Relaxed structures from a DFT study of interstitial H near the interface of nitrided SiO2 on 4H-SiC(11-20)

They can include metastable forms and reference structures, such as a clean host or a free molecule. Learned potentials proposed many of the starting structures, and made any amorphous part.

A periodic cell (C68H5N12O60Si107, charge -1), relaxed in r2SCAN:
252
Lattice="10.6618 0 0 0 10.0772 0 0.2082 1.0451 27.3764" pbc="T T T"
Si 2.646 0.207 0.6
C 2.735 2.169 0.615
Si 8.033 0.436 0.725
Si 0.962 2.913 0.651
Si 9.956 5.415 0.685
Si 6.222 7.85 0.714
Si 0.944 7.882 0.749
C 6.318 9.724 0.711
Si 6.283 2.891 0.815
Si 4.614 5.333 0.823
N 7.865 2.185 0.932
N 6.231 4.641 0.934
N 0.885 4.677 0.867
N 4.65 7.078 0.933
N 10.02 7.167 0.905
N 1.017 9.643 0.865
C 8.949 4.697 2.144
C 3.629 9.693 2.142
Si 0.086 0.27 2.178
Si 5.387 0.293 2.209
C 0.05 2.159 2.151
Si 3.592 2.775 2.235
Si 8.924 2.807 2.193
Si 1.831 5.306 2.212
Si 7.184 5.318 2.223
C 1.885 7.187 2.21
C 7.22 7.204 2.169
Si 3.658 7.79 2.217
Si 8.994 7.829 2.187
C 8.973 9.731 2.165
C 5.359 2.177 2.274
C 3.596 4.675 2.255
Si 2.729 0.245 3.721
Si 8.079 0.273 3.741
Si 0.926 2.778 3.736
Si 9.833 5.309 3.739
Si 6.308 7.825 3.743
C 6.295 9.716 3.74
C 2.701 2.143 3.754
C 8.072 2.176 3.767
Si 6.28 2.793 3.784
C 0.945 4.672 3.762
C 6.295 4.688 3.782
Si 4.503 5.302 3.786
C 4.525 7.203 3.782
C 9.842 7.21 3.76
Si 0.969 7.82 3.753
C 0.948 9.712 3.751
Si 0.067 0.259 5.29
Si 5.401 0.26 5.282
C 0.056 2.154 5.289
C 5.387 2.155 5.307
Si 3.605 2.771 5.295
Si 8.945 2.782 5.303
C 3.611 4.661 5.312
C 8.947 4.672 5.288
Si 1.834 5.294 5.298
Si 7.172 5.305 5.308
C 1.849 7.191 5.294
C 7.183 7.199 5.289
Si 3.627 7.818 5.302
Si 8.958 7.821 5.294
C 3.62 9.707 5.277
C 8.952 9.709 5.287
C 2.719 2.148 6.837
C 8.051 2.153 6.84
Si 0.943 2.772 6.83
Si 6.274 2.776 6.839
C 0.946 4.661 6.836
C 6.279 4.666 6.843
Si 4.5 5.292 6.843
Si 9.835 5.295 6.83
C 4.509 7.189 6.84
C 9.841 7.19 6.832
Si 0.955 7.812 6.828
Si 6.285 7.815 6.824
C 0.951 9.7 6.835
C 6.281 9.703 6.823
Si 2.726 10.332 6.824
Si 8.059 10.335 6.826
C 5.381 2.147 8.367
C 10.714 2.143 8.368
Si 3.605 2.768 8.38
Si 8.938 2.768 8.38
C 3.608 4.657 8.376
C 8.941 4.657 8.37
Si 1.831 5.287 8.373
Si 7.166 5.292 8.375
C 1.842 7.182 8.361
C 7.174 7.185 8.358
Si 3.617 7.808 8.374
Si 8.95 7.807 8.366
C 3.612 9.698 8.368
C 8.946 9.696 8.365
Si 5.389 10.33 8.358
Si 10.722 10.326 8.377
C 2.71 2.139 9.922
C 8.041 2.14 9.918
Si 0.93 2.757 9.915
Si 6.264 2.767 9.904
C 0.937 4.646 9.906
C 6.272 4.656 9.909
Si 4.497 5.285 9.911
Si 9.823 5.278 9.913
C 4.51 7.182 9.909
C 9.839 7.174 9.898
Si 0.955 7.798 9.898
Si 6.287 7.805 9.895
C 0.946 9.688 9.924
C 6.278 9.693 9.886
Si 2.722 10.32 9.916
Si 8.055 10.322 9.906
C 5.377 2.147 11.431
C 10.7 2.127 11.448
C 3.613 4.654 11.444
Si 1.827 5.264 11.443
C 1.846 7.171 11.418
C 7.176 7.181 11.422
Si 8.963 7.798 11.435
C 8.937 9.69 11.444
Si 5.394 10.322 11.419
Si 8.916 2.744 11.474
Si 3.587 2.763 11.469
C 8.92 4.639 11.455
Si 7.147 5.285 11.45
Si 3.627 7.797 11.452
C 3.608 9.695 11.459
Si 10.715 10.306 11.477
C 2.661 2.138 13.046
C 8.013 2.119 13.046
Si 0.884 2.711 13.024
Si 6.244 2.765 12.992
C 0.922 4.617 12.988
C 6.258 4.654 13.021
Si 4.473 5.282 13.009
Si 9.833 5.274 12.975
C 4.548 7.165 13.007
C 9.882 7.162 12.966
Si 0.99 7.78 12.977
Si 6.313 7.791 12.982
C 6.285 9.686 12.953
Si 2.7 10.331 13.011
Si 8.061 10.291 13.014
C 0.946 9.668 13.064
N 2.008 7.095 14.237
N 10.566 1.981 14.329
N 5.216 2.133 14.264
N 3.483 4.614 14.321
N 7.314 7.127 14.279
N 8.997 9.564 14.34
Si 1.873 5.361 14.427
Si 8.926 7.803 14.449
Si 5.342 10.446 14.38
Si 3.632 2.861 14.491
Si 7.218 5.368 14.485
Si 3.585 7.809 14.472
C 3.643 9.675 14.485
Si 8.983 2.748 14.552
C 8.98 4.653 14.557
Si 10.593 10.298 14.554
H 3.133 10.023 15.393
O 6.354 10.096 15.575
O 0.906 5.143 15.738
H 8.395 2.249 15.811
O 6.388 4.931 15.8
O 9.624 7.086 15.756
Si 9.962 5.475 15.938
O 4.209 7.27 15.863
O 3.119 2.482 15.999
O 0.451 9.76 16.014
O 4.079 4.615 17.158
Si 5.66 5.007 17.232
Si 6.382 9.97 17.161
O 9.511 5.002 17.409
Si 4.586 7.561 17.41
Si 3.279 3.232 17.461
O 5.104 9.082 17.575
O 7.75 9.273 17.584
Si 0.482 9.917 17.658
O 6.416 1.363 17.771
O 5.761 6.515 17.791
O 0.197 1.406 17.873
O 1.845 3.397 18.137
O 6.375 3.953 18.21
O 1.926 9.45 18.221
O 3.305 7.313 18.347
O 4.22 2.417 18.504
O 10.06 9.066 18.534
Si 5.824 2.519 18.707
Si 0.817 2.428 18.981
Si 9.849 4.911 18.997
Si 8.514 9.219 19.007
O 0.41 5.934 19.312
Si 2.696 8.488 19.291
O 10.249 3.411 19.413
O 7.868 7.948 19.765
O 8.588 5.411 19.901
O 8.257 10.521 19.948
O 3.989 9.114 20.013
O 1.473 1.548 20.128
O 6.351 2.326 20.199
O 1.724 7.878 20.431
Si 0.638 6.732 20.708
Si 8.41 6.794 20.748
H 2.476 3.416 20.848
Si 7.195 1.169 20.954
O 9.874 7.338 21.202
Si 4.492 9.798 21.394
O 6.098 10.139 21.409
O 3.643 1.042 21.509
Si 2.366 2.093 21.547
O 1.037 5.7 21.889
O 7.448 6.591 22.021
O 8.028 1.932 22.125
O 1.17 1.354 22.527
O 9.64 4.124 22.594
O 4.276 8.672 22.554
O 3.07 2.922 22.903
Si 8.309 3.263 23.017
O 6.977 4.202 22.958
Si 0.19 5.096 23.132
Si 6.817 5.786 23.291
O 5.299 6.354 23.548
Si 4.936 7.939 23.822
O 10.21 6.286 24.009
Si 1.087 0.92 24.059
O 1.228 4.423 24.134
O 6.401 8.564 24.063
Si 2.41 3.329 24.261
O 1.985 9.698 24.442
O 10.205 10.737 24.467
O 8.607 2.791 24.551
O 7.683 5.979 24.665
O 1.667 2.095 25.029
O 8.904 8.233 25.026
O 7.623 10.523 25.029
Si 9.104 6.631 25.104
O 4.019 8.266 25.139
Si 8.952 1.347 25.185
O 3.59 3.87 25.203
Si 7.463 8.937 25.189
Si 2.855 9.246 25.719
O 9.524 6.135 26.599
O 6.946 8.425 26.635
O 3.418 10.52 26.635
Si 4.055 4.057 26.694
O 1.865 8.449 26.743
O 9.192 1.368 26.788
H 0.429 3.649 26.795
O 5.606 3.52 26.878
O 4.128 5.684 26.908
H 5.986 11.11 27.195

A periodic cell (C68H5N12O60Si107, charge +1), relaxed in r2SCAN:
252
Lattice="10.6618 0 0 0 10.0772 0 0.2082 1.0451 27.3764" pbc="T T T"
Si 2.637 0.162 0.608
C 2.728 2.122 0.568
Si 0.952 2.874 0.644
Si 8.018 0.391 0.738
Si 9.954 5.378 0.694
Si 6.199 7.808 0.719
C 6.305 9.681 0.708
Si 6.274 2.846 0.79
Si 4.591 5.278 0.784
Si 0.935 7.834 0.782
N 7.859 2.142 0.913
N 0.879 4.636 0.859
N 6.216 4.599 0.903
N 4.624 7.031 0.91
N 10.009 7.129 0.906
N 1.007 9.597 0.856
C 0.045 2.12 2.139
C 8.936 4.66 2.131
C 3.621 9.652 2.134
Si 0.077 0.232 2.178
Si 5.378 0.256 2.207
Si 3.586 2.738 2.21
Si 8.916 2.77 2.183
C 3.585 4.634 2.226
Si 1.822 5.266 2.21
Si 7.167 5.277 2.205
C 1.876 7.147 2.228
C 7.206 7.164 2.159
Si 3.647 7.746 2.215
Si 8.98 7.792 2.189
C 8.964 9.693 2.166
C 5.351 2.139 2.252
Si 2.721 0.212 3.717
Si 8.071 0.242 3.742
C 2.696 2.111 3.734
Si 0.921 2.746 3.729
Si 9.824 5.277 3.734
Si 6.299 7.793 3.739
C 0.94 9.68 3.747
C 6.288 9.684 3.736
C 8.066 2.144 3.757
Si 6.274 2.761 3.77
C 0.937 4.638 3.755
C 6.287 4.654 3.766
Si 4.496 5.268 3.768
C 4.518 7.169 3.773
C 9.831 7.177 3.757
Si 0.958 7.788 3.762
Si 0.062 0.234 5.288
Si 5.395 0.234 5.278
C 0.052 2.128 5.283
C 5.383 2.129 5.297
Si 3.602 2.745 5.281
Si 8.941 2.756 5.295
C 3.605 4.635 5.298
C 8.94 4.645 5.282
Si 1.828 5.267 5.291
Si 7.166 5.278 5.296
C 1.842 7.165 5.296
C 7.176 7.172 5.284
Si 3.621 7.791 5.296
Si 8.95 7.795 5.292
C 3.615 9.68 5.272
C 8.947 9.683 5.286
C 2.718 2.128 6.829
C 8.05 2.132 6.837
Si 0.942 2.752 6.822
Si 6.272 2.756 6.829
C 0.942 4.64 6.832
C 6.275 4.645 6.835
Si 4.497 5.272 6.831
Si 9.831 5.275 6.822
C 4.505 7.168 6.837
C 9.836 7.169 6.83
Si 0.951 7.792 6.827
Si 6.281 7.794 6.819
C 0.948 9.68 6.834
C 6.278 9.682 6.821
Si 2.723 10.312 6.819
Si 8.056 10.315 6.823
C 5.382 2.133 8.365
C 10.715 2.128 8.368
Si 3.606 2.755 8.369
Si 8.939 2.754 8.372
C 3.607 4.643 8.371
C 8.94 4.642 8.367
Si 1.831 5.273 8.364
Si 7.165 5.277 8.364
C 1.84 7.168 8.363
C 7.171 7.17 8.357
Si 3.615 7.795 8.367
Si 8.947 7.793 8.36
C 3.611 9.684 8.367
C 8.945 9.682 8.367
Si 5.389 10.316 8.353
Si 10.721 10.312 8.374
C 2.713 2.131 9.923
C 8.045 2.131 9.919
Si 0.934 2.749 9.907
Si 6.268 2.759 9.895
C 0.939 4.638 9.906
C 6.274 4.647 9.907
Si 4.499 5.277 9.9
Si 9.825 5.271 9.902
C 4.511 7.174 9.911
C 9.84 7.166 9.898
Si 0.956 7.79 9.894
Si 6.288 7.797 9.888
C 0.949 9.68 9.929
C 6.28 9.684 9.889
Si 2.724 10.313 9.91
Si 8.057 10.315 9.902
C 5.384 2.144 11.434
C 3.619 4.653 11.446
Si 1.833 5.264 11.431
Si 7.153 5.282 11.439
C 1.849 7.171 11.424
C 7.179 7.178 11.425
Si 3.63 7.797 11.445
Si 8.966 7.796 11.427
Si 5.4 10.32 11.415
C 10.707 2.125 11.451
Si 8.922 2.743 11.465
Si 3.595 2.761 11.459
C 8.925 4.636 11.455
C 3.612 9.693 11.463
C 8.942 9.687 11.45
Si 10.718 10.306 11.474
Si 0.891 2.717 13.016
Si 6.254 2.766 12.983
C 0.929 4.622 12.988
C 6.266 4.657 13.025
Si 4.483 5.285 12.998
Si 9.842 5.28 12.961
C 4.557 7.168 13.02
C 9.886 7.167 12.967
Si 0.991 7.786 12.972
Si 6.323 7.795 12.977
C 6.295 9.69 12.963
Si 2.705 10.336 13.003
Si 8.073 10.296 13.012
C 2.668 2.143 13.054
C 8.021 2.123 13.051
C 0.952 9.673 13.083
N 2.01 7.105 14.25
N 10.578 2.001 14.339
N 5.23 2.139 14.274
N 3.498 4.63 14.333
N 7.317 7.136 14.295
Si 1.881 5.366 14.41
Si 3.579 7.825 14.449
Si 8.936 7.815 14.441
N 9.008 9.578 14.363
Si 5.346 10.454 14.369
Si 8.991 2.758 14.543
Si 3.649 2.875 14.473
Si 7.239 5.375 14.465
C 3.649 9.683 14.488
C 8.995 4.664 14.559
Si 10.599 10.326 14.556
H 3.132 10.039 15.389
O 6.321 10.09 15.605
O 0.929 5.166 15.749
H 8.413 2.268 15.816
O 6.433 4.931 15.813
O 9.643 7.112 15.76
Si 9.98 5.501 15.915
O 4.159 7.316 15.914
O 3.17 2.544 16.024
O 0.454 9.886 16.082
O 4.132 4.738 17.223
Si 5.747 5.038 17.241
Si 6.406 10.038 17.177
Si 3.34 3.326 17.438
O 9.549 5.06 17.418
Si 4.746 7.623 17.35
O 7.761 9.325 17.613
O 5.127 9.132 17.667
Si 0.522 9.976 17.701
O 6.419 1.425 17.792
O 5.864 6.569 17.784
O 0.439 1.444 18.123
O 1.915 3.605 18.122
O 6.409 4.005 18.275
H 2.913 6.502 18.251
O 1.956 9.396 18.264
O 4.23 2.509 18.528
O 3.426 7.307 18.453
O 10.085 9.153 18.576
Si 5.837 2.568 18.747
Si 0.955 2.662 19.033
Si 9.884 5.018 18.991
Si 8.53 9.278 19.029
O 0.47 6.034 19.321
Si 2.701 8.57 19.413
O 10.325 3.532 19.451
O 7.893 8.017 19.809
O 8.641 5.496 19.916
O 8.278 10.591 19.95
O 3.992 9.232 20.057
O 6.314 2.322 20.249
O 1.816 2.139 20.287
O 1.798 7.866 20.521
Si 0.644 6.754 20.775
Si 8.43 6.859 20.791
Si 7.224 1.197 20.985
O 9.904 7.406 21.236
O 6.165 10.122 21.449
Si 4.59 9.748 21.496
O 3.746 1.001 21.783
Si 2.356 1.812 21.765
O 1.033 5.679 21.91
O 7.461 6.611 22.041
O 8.067 1.944 22.141
O 1.192 0.939 22.478
O 4.313 8.556 22.538
O 2.676 3.135 22.638
O 9.693 4.089 22.652
O 7.012 4.204 22.939
Si 8.334 3.262 23.062
Si 0.184 5.124 23.191
Si 6.843 5.777 23.31
O 5.305 6.286 23.561
Si 4.947 7.861 23.863
O 10.181 6.345 23.978
O 6.397 8.518 24.057
Si 1.028 10.819 24.083
Si 2.338 3.368 24.211
O 1.225 4.522 24.251
O 10.137 10.712 24.434
O 1.917 9.563 24.527
O 8.591 2.78 24.588
O 7.698 5.967 24.676
O 1.66 2.037 24.822
O 8.889 8.247 25.041
O 7.565 10.514 25.006
O 3.624 3.727 25.094
Si 9.103 6.649 25.13
O 4.009 8.207 25.141
Si 8.9 1.319 25.207
Si 7.436 8.926 25.204
Si 2.853 9.158 25.786
Si 4.054 3.982 26.632
O 9.544 6.113 26.587
O 6.91 8.391 26.625
O 3.395 10.48 26.618
O 9.174 1.295 26.789
O 5.606 3.464 26.836
H 0.417 3.607 26.784
O 4.119 5.612 26.847
O 1.886 8.354 26.802
H 5.974 11.076 27.194

A periodic cell (C68H5N12O60Si107, net moment 1 μB), relaxed in r2SCAN:
252
Lattice="10.6618 0 0 0 10.0772 0 0.2082 1.0451 27.3764" pbc="T T T"
Si 2.631 0.174 0.598
C 2.72 2.135 0.561
Si 0.944 2.885 0.635
Si 8.012 0.405 0.726
Si 9.946 5.391 0.68
Si 6.193 7.821 0.71
C 6.299 9.694 0.701
Si 6.263 2.858 0.781
Si 4.583 5.291 0.776
Si 0.93 7.846 0.771
N 1.001 9.61 0.85
N 7.849 2.156 0.908
N 0.872 4.648 0.852
N 6.208 4.611 0.896
N 4.619 7.043 0.906
N 10.005 7.141 0.898
C 0.037 2.133 2.132
C 8.93 4.672 2.123
C 3.614 9.664 2.127
Si 0.071 0.243 2.17
Si 5.371 0.268 2.199
C 5.343 2.151 2.244
Si 3.578 2.749 2.201
Si 8.907 2.782 2.175
C 3.578 4.647 2.219
Si 1.815 5.278 2.202
Si 7.16 5.289 2.197
C 1.869 7.159 2.22
C 7.2 7.176 2.152
Si 3.641 7.758 2.208
Si 8.975 7.804 2.18
C 8.958 9.705 2.156
Si 2.715 0.224 3.711
Si 8.065 0.253 3.734
C 2.69 2.123 3.726
C 8.059 2.156 3.75
Si 0.914 2.757 3.722
C 0.93 4.65 3.748
Si 9.817 5.288 3.726
C 9.825 7.189 3.749
Si 6.293 7.804 3.732
C 0.934 9.692 3.74
C 6.282 9.696 3.728
Si 6.267 2.772 3.762
C 6.28 4.666 3.758
Si 4.49 5.279 3.761
C 4.512 7.18 3.766
Si 0.953 7.799 3.754
Si 0.056 0.245 5.283
Si 5.39 0.244 5.272
C 0.046 2.139 5.275
C 5.377 2.14 5.288
Si 3.595 2.756 5.275
Si 8.934 2.767 5.289
C 3.6 4.646 5.29
C 8.934 4.656 5.273
Si 1.822 5.278 5.285
Si 7.159 5.288 5.29
C 1.837 7.176 5.288
C 7.17 7.183 5.276
Si 3.615 7.802 5.291
Si 8.945 7.805 5.286
C 3.61 9.691 5.265
C 8.941 9.694 5.277
C 2.712 2.138 6.821
C 8.044 2.143 6.828
Si 0.936 2.762 6.817
Si 6.266 2.766 6.824
C 0.937 4.65 6.824
C 6.27 4.655 6.827
Si 4.492 5.282 6.826
Si 9.826 5.285 6.817
C 4.499 7.178 6.829
C 9.832 7.179 6.822
Si 0.946 7.802 6.822
Si 6.276 7.804 6.814
C 0.943 9.691 6.827
C 6.273 9.693 6.813
Si 2.718 10.322 6.815
Si 8.051 10.325 6.819
C 7.167 7.18 8.348
Si 5.384 10.325 8.35
C 5.377 2.142 8.356
C 10.71 2.138 8.359
Si 3.6 2.764 8.365
Si 8.933 2.763 8.368
C 3.603 4.653 8.362
C 8.935 4.652 8.358
Si 1.826 5.282 8.36
Si 7.16 5.287 8.36
C 1.835 7.178 8.354
Si 3.611 7.804 8.365
Si 8.943 7.802 8.356
C 3.606 9.693 8.359
C 8.941 9.692 8.359
Si 10.717 10.322 8.371
C 2.709 2.14 9.913
C 8.04 2.14 9.91
Si 0.929 2.758 9.903
Si 6.263 2.768 9.892
C 0.935 4.647 9.897
C 6.27 4.657 9.898
Si 4.495 5.286 9.897
Si 9.82 5.279 9.899
C 4.507 7.183 9.904
C 9.836 7.175 9.889
Si 0.953 7.799 9.892
Si 6.284 7.806 9.885
C 0.944 9.689 9.922
C 6.276 9.693 9.881
Si 2.72 10.321 9.909
Si 8.053 10.323 9.9
C 10.702 2.133 11.442
C 5.379 2.152 11.424
C 8.921 4.645 11.446
C 3.616 4.661 11.435
Si 1.83 5.272 11.429
Si 7.148 5.29 11.437
C 1.847 7.179 11.415
C 7.175 7.187 11.415
Si 3.628 7.804 11.448
Si 8.963 7.804 11.425
C 8.938 9.696 11.442
Si 5.396 10.328 11.413
Si 3.59 2.769 11.456
Si 8.917 2.751 11.463
C 3.609 9.7 11.456
Si 10.716 10.313 11.476
C 2.664 2.149 13.039
C 8.017 2.13 13.041
Si 0.888 2.726 13.011
Si 6.248 2.775 12.981
C 0.928 4.63 12.977
C 6.263 4.665 13.016
Si 4.478 5.294 12.997
Si 9.841 5.287 12.958
C 4.551 7.177 13.015
C 9.886 7.175 12.958
Si 0.993 7.793 12.973
Si 6.317 7.802 12.975
C 6.291 9.697 12.953
Si 2.704 10.341 13.006
Si 8.068 10.303 13.011
C 0.949 9.681 13.078
N 2.011 7.11 14.239
N 10.572 2.009 14.326
N 5.221 2.147 14.258
N 3.489 4.63 14.313
N 7.32 7.143 14.275
N 9.008 9.583 14.349
Si 1.879 5.375 14.411
Si 8.934 7.821 14.437
Si 5.346 10.46 14.373
Si 8.988 2.769 14.539
Si 3.64 2.877 14.47
C 8.995 4.672 14.546
Si 7.237 5.383 14.466
Si 3.587 7.825 14.479
C 3.648 9.691 14.483
Si 10.597 10.333 14.565
H 3.138 10.046 15.389
O 6.348 10.119 15.584
O 0.915 5.158 15.73
O 9.641 7.114 15.748
H 8.409 2.275 15.806
O 6.457 4.932 15.809
Si 9.975 5.503 15.917
O 4.182 7.32 15.905
O 3.138 2.524 15.997
O 0.44 9.899 16.082
O 4.15 4.682 17.128
Si 5.733 5.049 17.231
Si 6.393 10.015 17.165
Si 3.33 3.321 17.415
O 9.533 5.055 17.409
Si 4.634 7.595 17.43
O 5.133 9.119 17.625
O 7.772 9.332 17.589
Si 0.529 9.973 17.716
O 6.412 1.41 17.78
O 5.836 6.564 17.77
O 0.384 1.446 18.124
O 1.895 3.579 18.084
O 6.403 3.997 18.251
O 1.954 9.44 18.268
O 4.216 2.498 18.506
O 3.418 7.335 18.46
O 10.078 9.144 18.572
Si 5.824 2.563 18.717
Si 0.938 2.661 19.014
Si 9.867 5.022 18.989
Si 8.524 9.279 19.012
O 0.428 6.044 19.313
Si 2.741 8.509 19.34
O 10.315 3.537 19.447
O 7.885 8.021 19.797
O 8.611 5.489 19.91
O 8.262 10.587 19.944
O 3.942 9.311 20.063
O 6.299 2.327 20.227
O 1.808 2.153 20.274
H 3.962 4.998 20.399
O 1.782 7.909 20.5
Si 0.656 6.786 20.74
Si 8.427 6.863 20.772
Si 7.203 1.203 20.964
O 9.896 7.4 21.232
Si 4.558 9.777 21.477
O 6.143 10.144 21.458
Si 2.347 1.832 21.748
O 3.743 1.039 21.841
O 1.035 5.708 21.895
O 7.459 6.627 22.034
O 8.053 1.96 22.121
O 1.173 0.969 22.471
O 4.299 8.583 22.536
O 2.643 3.166 22.623
O 9.683 4.112 22.641
O 7.002 4.218 22.938
Si 8.326 3.276 23.036
Si 0.18 5.153 23.16
Si 6.836 5.795 23.293
O 5.299 6.305 23.556
Si 4.937 7.882 23.841
O 10.174 6.364 23.969
O 6.391 8.533 24.055
Si 1.021 10.842 24.068
Si 2.314 3.392 24.192
O 1.203 4.546 24.245
O 10.133 10.718 24.437
O 1.91 9.587 24.522
O 8.585 2.789 24.567
O 7.686 5.983 24.669
O 1.646 2.059 24.818
O 8.884 8.26 25.046
O 7.558 10.526 25.013
O 3.601 3.746 25.086
Si 9.094 6.66 25.113
O 4.007 8.223 25.135
Si 8.893 1.335 25.192
Si 7.429 8.936 25.196
Si 2.85 9.174 25.77
Si 4.041 3.997 26.617
O 9.534 6.126 26.578
O 6.904 8.402 26.622
O 3.391 10.493 26.613
O 9.168 1.32 26.779
O 5.594 3.478 26.828
H 0.408 3.62 26.777
O 4.109 5.625 26.843
O 1.885 8.371 26.794
H 5.968 11.086 27.186
